Relaxed point defects in In3Sc3S2Se4 (P-3m1)

Each is one defect in a periodic cell, named by the atoms that it adds and removes. Nearby atoms may have rearranged, and its site needn't be the most stable one. Unless it was free, the lattice is the bulk crystal's, which may come from another functional.

Sc in place of one Se atom (In21S14Sc22Se27, charge +3), loosely relaxed in r2SCAN+rVV10:
84
Lattice="-7.6806 -6.6516 0 -9.6008 3.3258 0 -1.9202 3.3258 -22.6215" pbc="T T T"
S -11.604 -2.227 -20.488
S -17.23 1.088 -20.489
S -9.593 1.34 -20.491
S -13.44 1.136 -20.357
S -5.82 1.115 -20.4
S -11.541 4.5 -20.382
S -7.662 4.458 -20.383
Sc -9.618 -0.972 -19.582
Sc -3.956 2.231 -19.177
Sc -17.214 -1.089 -19.146
Sc -15.357 2.185 -19.058
Sc -11.529 2.302 -19.062
Sc -13.453 -1.088 -19.013
Sc -7.693 2.284 -19.016
Se -11.432 -0.033 -17.599
Se -7.774 -0.039 -17.604
Se -15.453 0.052 -17.42
Se -5.687 3.337 -17.428
Se -13.398 3.43 -17.41
Se -9.681 3.431 -17.371
Sc -9.605 -1.569 -16.562
In -1.943 2.078 -16.536
In -7.695 4.405 -15.254
In -5.798 1.044 -15.188
In -13.334 1.107 -15.15
In -9.606 1.048 -14.658
In -11.485 -2.404 -14.457
In -7.712 -2.443 -14.477
Se -5.778 -1.226 -12.879
Se -17.297 -1.219 -12.8
Se -13.39 -1.207 -12.848
Se -11.495 2.128 -12.83
Se -7.687 2.112 -12.803
Se -3.822 2.11 -12.827
Se -9.584 -1.203 -12.621
Sc -15.379 -0.109 -11.251
Sc -3.813 -0.098 -11.275
Sc -11.535 -0.051 -11.178
Sc -7.637 -0.065 -11.169
Sc -9.582 3.215 -11.229
Sc -5.737 3.234 -11.247
Sc -9.593 -3.455 -11.145
Se -15.34 -2.3 -9.733
Se -11.538 -2.306 -9.682
Se -7.638 -2.315 -9.685
Se -13.467 1.048 -9.749
Se -9.577 1.047 -9.669
Se -5.705 1.019 -9.735
Se -1.928 0.977 -9.711
In -7.672 -4.505 -7.419
In -13.446 -1.153 -7.428
In -9.599 -1.174 -7.407
In -5.742 -1.152 -7.408
In -11.536 2.147 -7.394
In -3.825 2.148 -7.414
In -7.65 2.167 -7.426
Se -13.434 -3.351 -5.207
Se -9.607 -3.363 -5.193
Se -5.767 -3.349 -5.207
Se -11.526 -0.033 -5.189
Se -7.683 -0.024 -5.21
Se -3.843 -0.035 -5.187
Se -9.602 3.284 -5.215
Sc -15.361 -2.238 -3.674
Sc -11.525 -2.243 -3.656
Sc -7.685 -2.237 -3.67
Sc -3.845 -2.244 -3.65
Sc -9.602 1.084 -3.661
Sc -5.763 1.087 -3.662
Sc -1.923 1.066 -3.662
S -11.507 -4.458 -2.268
S -7.687 -4.453 -2.271
S -13.452 -1.128 -2.255
S -9.597 -1.125 -2.261
S -5.78 -1.127 -2.27
S -1.922 -1.139 -2.255
S -7.677 2.219 -2.293
In -5.742 -3.293 -0.258
In -9.653 -3.3 -0.247
In -9.603 3.286 -0.209
In -13.422 -3.322 -0.114
In -11.508 -0.011 -0.08
In -3.867 -0.005 -0.112
In -7.691 0.065 -0.134

Sc in place of one Se atom (In21S14Sc22Se27, charge -1), loosely relaxed in r2SCAN+rVV10:
84
Lattice="-7.6806 -6.6516 0 -9.6008 3.3258 0 -1.9202 3.3258 -22.6215" pbc="T T T"
In -9.518 -3.233 -22.576
S -17.162 1.218 -20.456
S -9.49 1.199 -20.541
S -5.596 1.186 -20.492
S -13.355 1.251 -20.48
S -11.418 4.606 -20.461
S -7.515 4.554 -20.496
S -11.383 -2.132 -20.393
Sc -7.535 2.274 -19.154
Sc -17.117 -0.99 -19.101
Sc -13.354 -0.953 -19.08
Sc -9.474 -0.981 -19.054
Sc -3.725 2.326 -19.082
Sc -11.393 2.362 -19.141
Sc -15.271 2.313 -19.038
Se -11.425 0.212 -17.673
Se -9.425 3.415 -17.713
Se -7.565 0.134 -17.6
Se -15.22 0.11 -17.496
Se -5.685 3.453 -17.48
Se -13.346 3.467 -17.424
In -9.407 -3.233 -16.991
Sc -4.06 2.275 -15.763
In -10.793 4.398 -15.266
In -10.766 -1.358 -15.23
In -13.336 0.987 -15.192
In -15.182 -2.142 -15.091
In -9.912 1.534 -15.013
In -6.497 0.567 -14.871
Se -3.86 2.155 -12.957
Se -17.303 -1.199 -12.762
Se -13.469 -1.155 -12.754
Se -5.832 -1.208 -12.773
Se -7.756 2.149 -12.756
Se -9.597 -1.182 -12.649
Se -11.56 2.101 -12.649
Sc -9.614 -3.409 -11.272
Sc -3.893 -0.054 -11.301
Sc -5.772 3.281 -11.308
Sc -15.395 -0.09 -11.24
Sc -11.548 -0.089 -11.163
Sc -7.704 -0.076 -11.18
Sc -9.658 3.271 -11.19
Se -15.358 -2.292 -9.697
Se -11.553 -2.337 -9.692
Se -7.707 -2.302 -9.65
Se -13.501 1.074 -9.68
Se -5.757 1.085 -9.747
Se -1.985 1.058 -9.699
Se -9.613 1.053 -9.602
In -13.428 -1.13 -7.464
In -5.75 -1.095 -7.468
In -7.679 -4.489 -7.448
In -9.616 -1.168 -7.427
In -11.549 2.206 -7.438
In -7.644 2.188 -7.424
In -3.853 2.168 -7.432
Se -13.403 -3.314 -5.177
Se -9.57 -3.332 -5.181
Se -5.727 -3.298 -5.214
Se -11.487 0.017 -5.177
Se -7.653 0.004 -5.184
Se -3.816 0.009 -5.152
Se -9.568 3.323 -5.188
Sc -9.564 -5.536 -3.62
Sc -15.328 -2.188 -3.646
Sc -11.486 -2.201 -3.628
Sc -7.641 -2.208 -3.634
Sc -3.804 -2.201 -3.619
Sc -9.559 1.121 -3.626
Sc -5.733 1.126 -3.616
S -11.486 -4.41 -2.256
S -7.636 -4.403 -2.268
S -13.399 -1.085 -2.27
S -9.548 -1.099 -2.253
S -1.873 -1.094 -2.257
S -7.644 2.26 -2.268
S -5.729 -1.086 -2.235
In -7.613 0.085 -0.08
In -9.532 -3.295 -0.031
In -5.671 -3.298 -0.015
In -13.369 -3.228 -0.018
In -11.428 0.077 -0.019
In -3.715 0.078 -0.012

Sc in place of one Se atom (In21S14Sc22Se27, charge -3), loosely relaxed in r2SCAN+rVV10:
84
Lattice="-7.6806 -6.6516 0 -9.6008 3.3258 0 -1.9202 3.3258 -22.6215" pbc="T T T"
In -3.205 3.365 -22.46
In -6.228 3.071 -22.296
S -5.939 0.74 -20.456
S -17.248 0.863 -20.391
S -9.621 1.1 -20.447
S -11.468 4.21 -20.261
S -13.428 0.856 -20.168
S -7.717 4.405 -20.181
S -11.286 -2.475 -19.689
Sc -4.024 1.715 -19.274
Sc -9.326 -1.02 -19.168
Sc -7.703 2.106 -19.087
Sc -15.421 1.954 -18.992
Sc -11.484 2.053 -18.962
Sc -13.516 -1.255 -18.872
Sc -9.687 5.448 -18.909
Se -13.488 3.065 -17.502
Se -7.537 0.008 -17.399
Se -5.773 3.057 -17.412
Se -11.405 -0.128 -17.293
Se -9.616 3.208 -17.336
Sc -10.999 -2.715 -17.186
Se -15.475 -0.11 -17.202
In -8.324 -2.472 -16.345
In -11.733 4.627 -15.974
In -9.467 1.018 -15.119
In -5.511 1.007 -15.028
In -13.312 1.236 -15.001
In -7.686 4.389 -14.986
In -11.204 -2.357 -14.365
Se -17.224 -1.085 -12.854
Se -13.316 -1.124 -12.802
Se -5.681 -1.103 -12.785
Se -11.442 2.221 -12.769
Se -7.567 2.207 -12.77
Se -9.507 -1.09 -12.716
Se -3.761 2.193 -12.669
Sc -15.323 0.002 -11.313
Sc -9.522 3.373 -11.305
Sc -13.365 -3.31 -11.198
Sc -9.481 -3.339 -11.216
Sc -7.558 0.032 -11.227
Sc -3.748 -0.049 -11.217
Sc -11.419 0.056 -11.203
Se -15.299 -2.175 -9.752
Se -11.429 -2.187 -9.7
Se -7.579 -2.199 -9.728
Se -13.388 1.098 -9.705
Se -5.681 1.121 -9.673
Se -1.829 1.117 -9.696
Se -9.495 1.159 -9.711
In -7.616 -4.351 -7.464
In -9.537 -1.02 -7.465
In -11.475 -4.335 -7.439
In -13.399 -1.07 -7.448
In -5.713 -1.045 -7.421
In -11.472 2.292 -7.442
In -7.628 2.34 -7.445
Se -13.428 -3.208 -5.257
Se -9.59 -3.208 -5.315
Se -5.738 -3.24 -5.31
Se -11.499 0.105 -5.327
Se -3.838 0.132 -5.326
Se -7.645 0.151 -5.334
Se -9.568 3.464 -5.302
Sc -7.665 -2.09 -3.768
Sc -3.835 -2.089 -3.763
Sc -9.587 -5.419 -3.718
Sc -15.358 -2.112 -3.662
Sc -11.501 -2.086 -3.706
Sc -5.774 1.247 -3.685
Sc -9.564 1.263 -3.722
S -5.761 -1.001 -2.466
S -1.932 -0.984 -2.503
S -9.557 -0.942 -2.462
S -11.496 -4.304 -2.42
S -7.68 -4.26 -2.419
S -13.427 -0.948 -2.389
S -7.671 2.343 -2.341
In -5.798 -3.296 -0.144
In -11.211 -0.067 -0.086
In -9.757 -3.553 -0.049
In -13.059 -3.092 -0.028
In -7.554 -0.019 -0.044

Sc in place of one Se atom (In21S14Sc22Se27, charge +2, atomic moments summing to 0.7 μB), loosely relaxed in r2SCAN+rVV10:
84
Lattice="-7.6806 -6.6516 0 -9.6008 3.3258 0 -1.9202 3.3258 -22.6215" pbc="T T T"
In -9.748 -3.245 -22.488
S -5.881 1.042 -20.528
S -9.579 1.255 -20.495
S -13.427 1.04 -20.399
S -17.312 1.066 -20.436
S -11.528 4.439 -20.437
S -7.659 4.482 -20.38
S -11.365 -2.321 -19.915
Sc -9.427 -0.844 -19.193
Sc -3.991 1.919 -19.197
Sc -15.382 2.154 -19.111
Sc -11.521 2.228 -19.078
Sc -7.676 2.282 -19.094
Sc -9.595 5.52 -19.108
Sc -13.488 -1.075 -18.99
Se -7.584 0.085 -17.521
Se -13.469 3.199 -17.506
Se -9.646 3.372 -17.456
Se -15.481 0.032 -17.422
Se -11.467 0.051 -17.433
Se -5.8 3.255 -17.417
Sc -11.051 -2.517 -17.165
In -11.639 4.891 -16.185
In -8.176 -2.297 -16.142
In -15.469 -2.17 -14.901
In -5.727 1.026 -14.901
In -13.444 1.128 -14.891
In -9.561 1.13 -14.906
In -11.305 -2.361 -14.303
Se -13.368 -1.162 -12.798
Se -17.255 -1.117 -12.795
Se -5.734 -1.146 -12.79
Se -11.485 2.196 -12.817
Se -7.606 2.188 -12.771
Se -9.526 -1.105 -12.727
Se -3.802 2.143 -12.713
Sc -15.356 -0.034 -11.251
Sc -9.56 3.33 -11.27
Sc -13.388 -3.357 -11.167
Sc -9.526 -3.37 -11.19
Sc -3.795 -0.096 -11.216
Sc -11.464 0.014 -11.204
Sc -7.595 -0.007 -11.193
Se -15.322 -2.234 -9.698
Se -11.46 -2.231 -9.67
Se -7.621 -2.243 -9.682
Se -13.412 1.062 -9.691
Se -9.544 1.104 -9.704
Se -5.694 1.075 -9.668
Se -1.872 1.065 -9.69
In -11.49 2.189 -7.453
In -7.637 -4.459 -7.447
In -11.465 -4.448 -7.433
In -13.403 -1.131 -7.435
In -9.554 -1.099 -7.446
In -5.724 -1.131 -7.405
In -7.644 2.193 -7.446
Se -13.415 -3.339 -5.177
Se -9.564 -3.325 -5.189
Se -5.733 -3.332 -5.169
Se -11.479 -0.014 -5.162
Se -3.828 -0.013 -5.175
Se -9.573 3.288 -5.182
Se -7.655 -0.012 -5.134
Sc -9.566 -5.56 -3.669
Sc -11.495 -2.225 -3.65
Sc -15.344 -2.234 -3.64
Sc -7.65 -2.238 -3.626
Sc -3.807 -2.229 -3.637
Sc -9.572 1.098 -3.601
Sc -5.748 1.11 -3.624
S -11.486 -4.438 -2.252
S -7.666 -4.442 -2.27
S -9.567 -1.162 -2.18
S -13.415 -1.121 -2.241
S -5.696 -1.098 -2.176
S -1.911 -1.122 -2.235
S -7.666 2.236 -2.216
In -9.587 -3.452 -0.202
In -5.766 -3.36 -0.178
In -11.506 -0.053 -0.151
In -3.74 0.052 -0.219
In -13.441 -3.326 -0.11
In -7.669 0.072 -0.121

Sc in place of one In atom (In20S14Sc22Se28, charge +2), relaxed in r2SCAN+rVV10:
84
Lattice="-7.6806 -6.6516 0 -9.6008 3.3258 0 -1.9202 3.3258 -22.6215" pbc="T T T"
Sc -9.607 -3.316 -22.557
S -11.377 -2.296 -20.811
S -17.425 1.037 -20.807
S -11.512 4.606 -20.816
S -9.606 1.106 -20.416
S -5.762 1.11 -20.422
S -7.692 4.434 -20.413
S -13.445 1.107 -20.336
Sc -9.592 -1.123 -19.158
Sc -3.836 2.241 -19.17
Sc -9.625 5.556 -19.166
Sc -13.534 -1.08 -19.021
Sc -11.506 2.122 -19.016
Sc -7.68 2.218 -19.03
Sc -15.302 2.277 -19.027
Se -9.61 -3.323 -17.642
Se -5.706 3.343 -17.551
Se -13.395 3.381 -17.559
Se -9.641 3.371 -17.557
Se -11.505 -0.069 -17.542
Se -15.429 0.02 -17.549
Se -7.698 -0.046 -17.544
In -11.487 -2.257 -15.158
In -7.727 -2.229 -15.165
In -11.515 4.479 -15.18
In -13.445 1.112 -15.111
In -9.6 1.104 -15.144
In -5.757 1.119 -15.141
In -7.694 4.441 -15.14
Se -17.281 -1.109 -12.867
Se -13.434 -1.111 -12.886
Se -9.603 -1.11 -12.86
Se -5.766 -1.111 -12.872
Se -11.529 2.222 -12.885
Se -7.681 2.214 -12.869
Se -3.847 2.215 -12.858
Sc -9.601 -3.329 -11.308
Sc -15.361 -0.005 -11.315
Sc -11.519 0.006 -11.317
Sc -7.687 -0.003 -11.307
Sc -3.84 0.007 -11.31
Sc -9.604 3.327 -11.319
Sc -5.76 3.326 -11.312
Se -15.359 -2.217 -9.772
Se -11.522 -2.212 -9.761
Se -13.439 1.114 -9.756
Se -9.602 1.11 -9.767
Se -1.92 1.11 -9.764
Se -7.676 -2.222 -9.748
Se -5.77 1.111 -9.744
In -11.511 -4.442 -7.476
In -13.446 -1.114 -7.481
In -9.603 -1.104 -7.468
In -5.758 -1.107 -7.497
In -7.72 2.251 -7.458
In -7.687 -4.478 -7.448
In -11.481 2.237 -7.443
Se -9.559 -3.375 -5.081
Se -5.813 -3.374 -5.073
Se -13.494 -3.343 -5.082
Se -3.779 -0.011 -5.074
Se -11.504 0.057 -5.083
Se -7.697 0.057 -5.093
Se -9.61 3.325 -4.983
Sc -3.905 -2.267 -3.607
Sc -11.517 -2.217 -3.613
Sc -7.704 -2.136 -3.604
Sc -5.698 1.088 -3.597
Sc -15.374 -2.242 -3.458
Sc -9.593 1.125 -3.468
Sc -9.582 -5.549 -3.449
S -5.762 -1.108 -2.289
S -11.525 -4.427 -2.216
S -13.438 -1.109 -2.215
S -9.608 -1.103 -2.208
S -7.686 -4.579 -1.831
S -1.773 -1.038 -1.829
S -7.796 2.287 -1.846
In -13.287 -3.315 -0.022
In -9.684 -3.198 -0.015
In -5.703 -3.179 -0.021
In -11.588 -0.141 -0.014
In -7.602 -0.122 -0.018
In -3.991 -0.013 -0.016

Sc in place of one In atom (In20S14Sc22Se28, charge +1, atomic moments summing to 0.7 μB), relaxed in r2SCAN+rVV10:
84
Lattice="-7.6806 -6.6516 0 -9.6008 3.3258 0 -1.9202 3.3258 -22.6215" pbc="T T T"
Sc -1.933 3.325 -22.584
S -11.447 -2.258 -20.692
S -17.41 1.04 -20.742
S -11.513 4.525 -20.701
S -9.597 1.11 -20.418
S -5.763 1.112 -20.418
S -7.672 4.428 -20.415
S -13.439 1.111 -20.344
Sc -3.817 2.241 -19.179
Sc -9.616 5.548 -19.161
Sc -9.602 -1.122 -19.149
Sc -13.467 -1.11 -19.045
Sc -11.505 2.194 -19.047
Sc -7.679 2.221 -19.02
Sc -15.311 2.259 -19.033
Se -9.596 -3.327 -17.619
Se -15.402 0.006 -17.552
Se -11.497 -0.026 -17.54
Se -7.695 -0.046 -17.535
Se -5.71 3.328 -17.521
Se -13.416 3.371 -17.535
Se -9.631 3.372 -17.529
In -11.488 -2.247 -15.202
In -7.718 -2.235 -15.203
In -9.604 1.107 -15.159
In -5.776 1.105 -15.179
In -7.687 4.437 -15.171
In -11.519 4.478 -15.216
In -13.45 1.115 -15.116
Se -17.279 -1.107 -12.859
Se -13.441 -1.113 -12.889
Se -9.597 -1.103 -12.864
Se -5.772 -1.111 -12.876
Se -11.528 2.226 -12.885
Se -7.68 2.209 -12.866
Se -3.849 2.209 -12.863
Sc -9.606 -3.324 -11.312
Sc -15.357 0.005 -11.315
Sc -11.523 0.004 -11.324
Sc -7.683 -0.006 -11.302
Sc -3.851 -0.001 -11.312
Sc -9.599 3.327 -11.315
Sc -5.76 3.325 -11.314
Se -15.354 -2.208 -9.765
Se -11.526 -2.21 -9.76
Se -13.433 1.112 -9.752
Se -9.608 1.104 -9.765
Se -1.927 1.109 -9.77
Se -7.677 -2.225 -9.739
Se -5.767 1.114 -9.739
In -11.519 -4.438 -7.451
In -13.43 -1.102 -7.463
In -9.601 -1.105 -7.461
In -5.754 -1.11 -7.49
In -7.684 -4.472 -7.426
In -11.489 2.239 -7.41
In -7.717 2.244 -7.43
Se -9.572 -3.37 -5.102
Se -5.786 -3.366 -5.092
Se -13.491 -3.326 -5.11
Se -7.706 0.024 -5.093
Se -3.804 0 -5.073
Se -11.506 0.05 -5.093
Se -9.61 3.329 -5.011
Sc -3.888 -2.251 -3.593
Sc -11.523 -2.218 -3.611
Sc -7.699 -2.196 -3.578
Sc -5.75 1.116 -3.579
Sc -9.586 -5.546 -3.464
Sc -15.384 -2.24 -3.459
Sc -9.595 1.125 -3.48
S -5.765 -1.107 -2.283
S -11.533 -4.425 -2.216
S -13.44 -1.11 -2.215
S -9.607 -1.107 -2.211
S -7.687 -4.517 -1.935
S -1.795 -1.042 -1.889
S -7.746 2.259 -1.945
In -13.318 -3.315 -0.01
In -9.661 -3.24 -0.009
In -5.712 -3.215 -0.014
In -11.579 -0.114 -0.006
In -7.624 -0.083 -0.001
In -3.968 -0.012 -0.01

In in place of one S atom (In22S13Sc21Se28, charge +1), relaxed in r2SCAN+rVV10:
84
Lattice="-7.6806 -6.6516 0 -9.6008 3.3258 0 -1.9202 3.3258 -22.6215" pbc="T T T"
In -7.772 -0.018 -22.573
In -9.626 3.273 -22.099
In -13.38 3.231 -22.042
S -5.672 0.964 -20.377
S -7.747 4.295 -20.406
S -17.285 1.023 -20.338
S -9.6 1.048 -20.331
S -13.409 1.051 -20.316
S -11.525 4.297 -20.255
S -11.515 -2.368 -20.216
Sc -13.404 -1.196 -18.97
Sc -9.581 -1.224 -18.961
Sc -15.364 2.096 -18.948
Sc -11.52 2.101 -18.855
Sc -7.694 2.123 -18.947
Sc -3.84 2.145 -18.856
Sc -9.583 5.499 -18.936
Se -15.343 -0.111 -17.411
Se -11.522 -0.116 -17.374
Se -7.666 -0.078 -17.403
Se -9.561 3.252 -17.372
Se -5.793 3.252 -17.404
Se -9.569 -3.399 -17.35
Se -13.451 3.227 -17.327
In -11.538 -2.272 -15.084
In -7.65 -2.262 -15.119
In -13.441 1.042 -15.1
In -9.589 1.062 -15.116
In -5.773 1.079 -15.115
In -11.509 4.388 -15.108
In -7.668 4.404 -15.097
Se -17.272 -1.118 -12.859
Se -9.605 -1.125 -12.881
Se -5.746 -1.117 -12.865
Se -11.518 2.205 -12.866
Se -7.68 2.229 -12.863
Se -3.844 2.207 -12.859
Se -13.443 -1.122 -12.836
Sc -13.434 -3.326 -11.308
Sc -9.595 -3.336 -11.331
Sc -15.365 0.001 -11.311
Sc -11.522 0 -11.323
Sc -7.678 0.009 -11.348
Sc -3.831 0.001 -11.325
Sc -9.599 3.327 -11.319
Se -11.508 -2.211 -9.779
Se -7.69 -2.189 -9.814
Se -13.449 1.124 -9.777
Se -9.594 1.116 -9.802
Se -5.748 1.118 -9.785
Se -1.907 1.104 -9.775
Se -15.361 -2.211 -9.732
In -7.712 -4.329 -7.591
In -13.397 -1.051 -7.583
In -7.691 2.19 -7.585
In -11.461 -4.401 -7.545
In -9.61 -1.04 -7.499
In -5.81 -1.033 -7.534
In -11.541 2.198 -7.501
Se -9.583 3.451 -5.375
Se -13.443 -3.284 -5.34
Se -5.715 -3.231 -5.302
Se -3.884 0.058 -5.304
Se -9.614 -3.153 -5.216
Se -11.5 0.079 -5.172
Se -7.749 0.061 -5.191
Sc -9.632 -5.436 -3.799
Sc -11.653 -2.203 -3.769
Sc -15.327 -2.128 -3.758
Sc -7.556 -2.206 -3.748
Sc -3.831 -2.119 -3.654
Sc -5.807 1.135 -3.698
Sc -9.612 1.359 -3.732
S -11.553 -4.362 -2.392
S -7.651 -4.379 -2.435
S -1.952 -0.903 -2.394
S -7.645 2.383 -2.355
S -13.414 -1.049 -2.299
S -5.806 -1.041 -2.288
In -9.616 -0.774 -1.559
In -9.544 -3.591 -0.377
In -13.455 -3.263 -0.279
In -0.167 -0.041 -0.186
In -3.628 0.179 0.002

In in place of one S atom (In22S13Sc21Se28, charge +3), relaxed in r2SCAN+rVV10:
84
Lattice="-7.6806 -6.6516 0 -9.6008 3.3258 0 -1.9202 3.3258 -22.6215" pbc="T T T"
In -11.524 -0.037 -22.093
In -13.446 3.341 -22.103
In -9.592 3.337 -22.101
S -11.522 -2.141 -20.393
S -13.406 1.113 -20.364
S -9.631 1.118 -20.362
S -5.679 1.053 -20.412
S -11.527 4.401 -20.356
S -7.76 4.382 -20.42
S -17.29 1.107 -20.334
Sc -7.68 2.214 -18.959
Sc -17.277 -1.064 -18.943
Sc -13.441 -1.106 -18.949
Sc -9.563 -1.141 -18.935
Sc -15.404 2.195 -18.947
Sc -11.524 2.21 -18.856
Sc -3.84 2.221 -18.945
Se -5.767 3.327 -17.469
Se -9.615 -3.328 -17.401
Se -15.354 -0.02 -17.417
Se -11.537 -0.03 -17.396
Se -7.667 0.015 -17.415
Se -13.46 3.346 -17.408
Se -9.566 3.327 -17.411
In -11.537 -2.233 -15.069
In -7.679 -2.216 -15.085
In -13.442 1.101 -15.088
In -9.605 1.111 -15.09
In -5.76 1.124 -15.075
In -11.525 4.42 -15.087
In -7.665 4.428 -15.079
Se -17.275 -1.114 -12.874
Se -13.446 -1.111 -12.85
Se -9.608 -1.113 -12.872
Se -5.757 -1.107 -12.867
Se -11.522 2.213 -12.854
Se -7.683 2.227 -12.859
Se -3.843 2.216 -12.858
Sc -13.437 -3.324 -11.312
Sc -9.593 -3.334 -11.33
Sc -15.368 0.002 -11.322
Sc -11.527 -0.004 -11.318
Sc -7.68 0.011 -11.334
Sc -3.84 0.005 -11.32
Sc -9.602 3.328 -11.318
Se -11.506 -2.225 -9.777
Se -7.681 -2.199 -9.798
Se -13.455 1.114 -9.769
Se -9.606 1.11 -9.782
Se -5.756 1.12 -9.771
Se -1.912 1.103 -9.772
Se -15.361 -2.213 -9.735
In -7.714 -4.377 -7.632
In -13.387 -1.105 -7.626
In -7.701 2.173 -7.62
In -11.466 -4.452 -7.525
In -9.592 -1.106 -7.532
In -5.778 -1.057 -7.547
In -11.556 2.184 -7.52
Se -13.495 -3.38 -5.288
Se -5.682 -3.342 -5.29
Se -9.615 3.4 -5.302
Se -9.608 -3.271 -5.162
Se -11.481 -0.024 -5.161
Se -7.732 -0.022 -5.152
Se -3.849 0.005 -5.2
Sc -11.686 -2.317 -3.793
Sc -7.513 -2.308 -3.799
Sc -9.613 1.308 -3.797
Sc -9.635 -5.492 -3.657
Sc -15.361 -2.211 -3.684
Sc -3.787 -2.208 -3.654
Sc -5.786 1.061 -3.651
S -11.555 -4.405 -2.273
S -7.658 -4.391 -2.309
S -13.417 -1.135 -2.289
S -5.779 -1.136 -2.263
S -1.879 -1.093 -2.284
S -7.73 2.219 -2.293
In -9.59 -1.131 -1.5
In -5.755 -3.364 -0.182
In -17.259 -3.289 -0.184
In -13.484 -3.299 -0.209
In -3.827 -0.002 -0.182

In in place of one S atom (In22S13Sc21Se28, charge -1), relaxed in r2SCAN+rVV10:
84
Lattice="-7.6806 -6.6516 0 -9.6008 3.3258 0 -1.9202 3.3258 -22.6215" pbc="T T T"
In -5.855 3.225 -22.504
In -2.252 3.21 -22.46
In -15.263 -0.012 -22.343
In -7.804 0.054 -22.301
S -17.309 1.084 -20.31
S -13.489 1.059 -20.267
S -9.603 1.06 -20.265
S -11.556 4.424 -20.264
S -11.551 -2.294 -20.164
S -5.833 1.072 -20.201
S -7.679 4.43 -20.201
Sc -11.547 2.194 -18.992
Sc -13.459 -1.118 -18.868
Sc -9.634 -1.128 -18.898
Sc -15.372 2.174 -18.902
Sc -7.726 2.185 -18.875
Sc -3.851 2.164 -18.869
Sc -9.644 5.502 -18.919
Se -9.608 -3.35 -17.298
Se -15.401 -0.025 -17.304
Se -11.531 -0.001 -17.322
Se -7.7 -0.041 -17.302
Se -13.452 3.267 -17.321
Se -9.651 3.305 -17.336
Se -5.789 3.294 -17.275
In -11.536 -2.223 -15.122
In -7.692 -2.235 -15.103
In -13.459 1.087 -15.12
In -9.613 1.104 -15.127
In -5.771 1.08 -15.122
In -11.533 4.41 -15.118
In -7.712 4.416 -15.121
Se -17.276 -1.117 -12.824
Se -13.445 -1.107 -12.825
Se -9.595 -1.1 -12.837
Se -5.746 -1.115 -12.825
Se -11.511 2.219 -12.824
Se -7.669 2.23 -12.826
Se -3.844 2.222 -12.837
Sc -13.432 -3.313 -11.296
Sc -9.594 -3.325 -11.317
Sc -15.362 0 -11.293
Sc -11.516 0.01 -11.309
Sc -7.665 0.009 -11.314
Sc -3.829 0.009 -11.307
Sc -9.588 3.327 -11.29
Se -11.507 -2.2 -9.779
Se -7.683 -2.203 -9.794
Se -13.44 1.127 -9.761
Se -9.576 1.112 -9.774
Se -5.73 1.13 -9.755
Se -1.908 1.108 -9.763
Se -15.35 -2.208 -9.707
In -11.42 -4.367 -7.532
In -7.716 -4.366 -7.523
In -13.367 -1.053 -7.542
In -9.57 -1.093 -7.46
In -5.806 -1.068 -7.528
In -11.479 2.165 -7.514
In -7.652 2.18 -7.518
Se -5.734 -3.309 -5.353
Se -3.819 0.031 -5.442
Se -9.547 3.351 -5.372
Se -13.4 -3.288 -5.348
Se -9.59 -3.204 -5.214
Se -11.428 -0.015 -5.23
Se -7.697 -0.01 -5.247
Sc -9.581 -5.509 -3.821
Sc -3.805 -2.187 -3.815
Sc -5.718 1.133 -3.796
Sc -15.32 -2.196 -3.744
Sc -11.588 -2.225 -3.654
Sc -7.574 -2.246 -3.682
Sc -9.55 1.215 -3.675
S -5.653 -1.073 -2.457
S -1.924 -1.008 -2.498
S -11.508 -4.475 -2.417
S -7.65 -4.485 -2.444
S -13.477 -1.007 -2.392
S -7.562 2.268 -2.401
In -9.566 -1.079 -1.7
In -9.553 -3.697 -0.488
In -7.287 0.115 -0.515
In -11.774 0.217 -0.47
